Relaxed crystal structures

ThFe4Sb12 (Im-3), relaxed in r2SCAN:
{"group": "Im-3", "cell": {"a": 9.105}, "sites": [["Th", "2a", 0, 0, 0], ["Fe", "8c", 0.25, 0.25, 0.25], ["Sb", "24g", 0, 0.335, 0.1622]]}

ThFe4Sb12 (Im-3), relaxed in PBEsol:
{"group": "Im-3", "cell": {"a": 9.028}, "sites": [["Th", "2a", 0, 0, 0], ["Fe", "8c", 0.25, 0.25, 0.25], ["Sb", "24g", 0, 0.3343, 0.1632]]}

YbFe3NiSb12 (R-3), relaxed in r2SCAN:
{"group": "R-3", "cell": {"a": 13.852, "c": 15.411}, "sites": [["Yb", "3a", 0, 0, 0], ["Yb", "3b", 0, 0, 0.5], ["Fe", "9d", 0.5, 0, 0.5], ["Fe", "9e", 0.5, 0, 0], ["Ni", "6c", 0, 0, 0.1816], ["Sb", "18f", 0.0055, 0.8402, 0.7439], ["Sb", "18f", 0.0059, 0.3661, 0.3914], ["Sb", "18f", 0.0067, 0.8135, 0.0924], ["Sb", "18f", 0.0512, 0.544, 0.1715]]}

YbFe3NiSb12 (R-3), relaxed in r2SCAN:
{"group": "R-3", "cell": {"a": 12.88, "c": 7.925}, "sites": [["Yb", "3a", 0, 0, 0], ["Ni", "3b", 0, 0, 0.5], ["Fe", "9d", 0.5, 0, 0.5], ["Sb", "18f", 0.1674, 0.9943, 0.3285], ["Sb", "18f", 0.0574, 0.7811, 0.1135]]}

LaFe3CoSb12 (R-3), relaxed in r2SCAN:
{"group": "R-3", "cell": {"a": 12.889, "c": 7.915}, "sites": [["La", "3a", 0, 0, 0], ["Co", "3b", 0, 0, 0.5], ["Fe", "9d", 0.5, 0, 0.5], ["Sb", "18f", 0.1667, 0.9954, 0.3316], ["Sb", "18f", 0.0579, 0.7796, 0.1151]]}

Fe3NiPbSb12 (R-3), relaxed in r2SCAN:
{"group": "R-3", "cell": {"a": 13.028, "c": 8.066}, "sites": [["Pb", "3a", 0, 0, 0], ["Ni", "3b", 0, 0, 0.5], ["Fe", "9d", 0.5, 0, 0.5], ["Sb", "18f", 0.1646, 0.9931, 0.3279], ["Sb", "18f", 0.0597, 0.7816, 0.1178]]}

Fe3NiPbSb12 (R-3), no spin, relaxed in r2SCAN:
{"group": "R-3", "cell": {"a": 12.945, "c": 7.954}, "sites": [["Pb", "3a", 0, 0, 0], ["Ni", "3b", 0, 0, 0.5], ["Fe", "9d", 0.5, 0, 0.5], ["Sb", "18f", 0.1673, 0.9942, 0.3285], ["Sb", "18f", 0.0575, 0.7808, 0.1143]]}

LaFe6Ni2TlSb24 (R-3), relaxed in r2SCAN:
{"group": "R-3", "cell": {"a": 12.928, "c": 15.879}, "sites": [["La", "3a", 0, 0, 0], ["Tl", "3b", 0, 0, 0.5], ["Ni", "6c", 0, 0, 0.2491], ["Fe", "18f", 0.1649, 0.3305, 0.0827], ["Sb", "18f", 0.8319, 0.0052, 0.1651], ["Sb", "18f", 0.9424, 0.2199, 0.0569], ["Sb", "18f", 0.8315, 0.0062, 0.6646], ["Sb", "18f", 0.9423, 0.2196, 0.5574]]}

LuFe3CoAs12 (R-3), relaxed in r2SCAN:
{"group": "R-3", "cell": {"a": 11.648, "c": 7.161}, "sites": [["Lu", "3a", 0, 0, 0], ["Co", "3b", 0, 0, 0.5], ["Fe", "9d", 0.5, 0, 0.5], ["As", "18f", 0.1657, 0.988, 0.3291], ["As", "18f", 0.0625, 0.7837, 0.1244]]}

LaFe6Pt2TlSb24 (R-3), relaxed in r2SCAN:
{"group": "R-3", "cell": {"a": 13.036, "c": 15.945}, "sites": [["La", "3a", 0, 0, 0], ["Tl", "3b", 0, 0, 0.5], ["Pt", "6c", 0, 0, 0.2489], ["Fe", "18f", 0.165, 0.3305, 0.0826], ["Sb", "18f", 0.8274, 0.0061, 0.1628], ["Sb", "18f", 0.9426, 0.2194, 0.0568], ["Sb", "18f", 0.8274, 0.0068, 0.6626], ["Sb", "18f", 0.9421, 0.2188, 0.5574]]}

BaYbFe6Pt2Sb24 (R-3), relaxed in r2SCAN:
{"group": "R-3", "cell": {"a": 13.041, "c": 15.956}, "sites": [["Yb", "3a", 0, 0, 0], ["Ba", "3b", 0, 0, 0.5], ["Pt", "6c", 0, 0, 0.2507], ["Fe", "18f", 0.1659, 0.3321, 0.0832], ["Sb", "18f", 0.8284, 0.0066, 0.1624], ["Sb", "18f", 0.9425, 0.2176, 0.0568], ["Sb", "18f", 0.8258, 0.0064, 0.6635], ["Sb", "18f", 0.942, 0.2214, 0.5575]]}

LaFe6Pd2TlSb24 (R-3), relaxed in r2SCAN:
{"group": "R-3", "cell": {"a": 13.044, "c": 15.935}, "sites": [["La", "3a", 0, 0, 0], ["Tl", "3b", 0, 0, 0.5], ["Pd", "6c", 0, 0, 0.2492], ["Fe", "18f", 0.1648, 0.3304, 0.0826], ["Sb", "18f", 0.8274, 0.006, 0.1631], ["Sb", "18f", 0.9427, 0.2194, 0.0567], ["Sb", "18f", 0.827, 0.0067, 0.6628], ["Sb", "18f", 0.9424, 0.219, 0.5573]]}

LaFe6Pd2InSb24 (R-3), relaxed in r2SCAN:
{"group": "R-3", "cell": {"a": 13.034, "c": 15.929}, "sites": [["La", "3a", 0, 0, 0], ["In", "3b", 0, 0, 0.5], ["Pd", "6c", 0, 0, 0.249], ["Fe", "18f", 0.1649, 0.3305, 0.0826], ["Sb", "18f", 0.8273, 0.006, 0.1631], ["Sb", "18f", 0.9427, 0.2195, 0.0567], ["Sb", "18f", 0.8275, 0.0066, 0.6624], ["Sb", "18f", 0.9426, 0.2183, 0.5571]]}

NaLaFe6Pd2Sb24 (R-3), relaxed in PBEsol:
{"group": "R-3", "cell": {"a": 12.916, "c": 15.774}, "sites": [["La", "3a", 0, 0, 0], ["Na", "3b", 0, 0, 0.5], ["Pd", "6c", 0, 0, 0.2495], ["Fe", "18f", 0.1652, 0.3311, 0.0828], ["Sb", "18f", 0.8271, 0.0051, 0.1633], ["Sb", "18f", 0.9434, 0.2198, 0.056], ["Sb", "18f", 0.8271, 0.006, 0.6628], ["Sb", "18f", 0.9436, 0.2187, 0.5563]]}

LaFe6Pd2TlSb24 (Fd-3), relaxed in PBEsol:
{"group": "Fd-3", "origin": 1, "cell": {"a": 18.265}, "sites": [["Tl", "8a", 0, 0, 0], ["La", "8b", 0.5, 0.5, 0.5], ["Pd", "16c", 0.125, 0.125, 0.125], ["Fe", "16d", 0.625, 0.625, 0.625], ["Fe", "32e", 0.3768, 0.3768, 0.3768], ["Sb", "96g", 0.9942, 0.1701, 0.0793], ["Sb", "96g", 0.5012, 0.6668, 0.581]]}

LaFe6Pd2TlSb24 (P2), relaxed in PBEsol:
{"group": "P2", "cell": {"a": 9.133, "b": 9.137, "c": 9.137, "beta": 90.12}, "sites": [["La", "1a", 0, 0.9959, 0], ["Tl", "1d", 0.5, 0.4937, 0.5], ["Pd", "2e", 0.2493, 0.249, 0.249], ["Fe", "2e", 0.2479, 0.2478, 0.7519], ["Fe", "2e", 0.248, 0.752, 0.2478], ["Fe", "2e", 0.2476, 0.752, 0.752], ["Sb", "2e", 0.9909, 0.3412, 0.1581], ["Sb", "2e", -0.0001, 0.6678, 0.1636], ["Sb", "2e", 0.1581, 0.99, 0.3413], ["Sb", "2e", 0.8364, -0.0012, 0.3322], ["Sb", "2e", 0.3391, 0.1568, 0.9905], ["Sb", "2e", 0.3342, 0.8353, -0.0007], ["Sb", "2e", 0.4995, 0.8297, 0.6616], ["Sb", "2e", 0.4901, 0.1564, 0.6582], ["Sb", "2e", 0.6571, 0.5106, 0.8416], ["Sb", "2e", 0.3373, 0.5014, 0.8319], ["Sb", "2e", 0.8342, 0.6638, 0.4994], ["Sb", "2e", 0.8391, 0.3439, 0.49]]}

YFe3IrAs12 (R-3), relaxed in PBEsol:
{"group": "R-3", "cell": {"a": 11.73, "c": 7.159}, "sites": [["Y", "3a", 0, 0, 0], ["Ir", "3b", 0, 0, 0.5], ["Fe", "9d", 0.5, 0, 0.5], ["As", "18f", 0.172, 0.9881, 0.3252], ["As", "18f", 0.0615, 0.7831, 0.1222]]}

YFe3IrAs12 (R-3), relaxed in r2SCAN:
{"group": "R-3", "cell": {"a": 11.796, "c": 7.207}, "sites": [["Y", "3a", 0, 0, 0], ["Ir", "3b", 0, 0, 0.5], ["Fe", "9d", 0.5, 0, 0.5], ["As", "18f", 0.1714, 0.9871, 0.325], ["As", "18f", 0.0625, 0.7838, 0.1241]]}
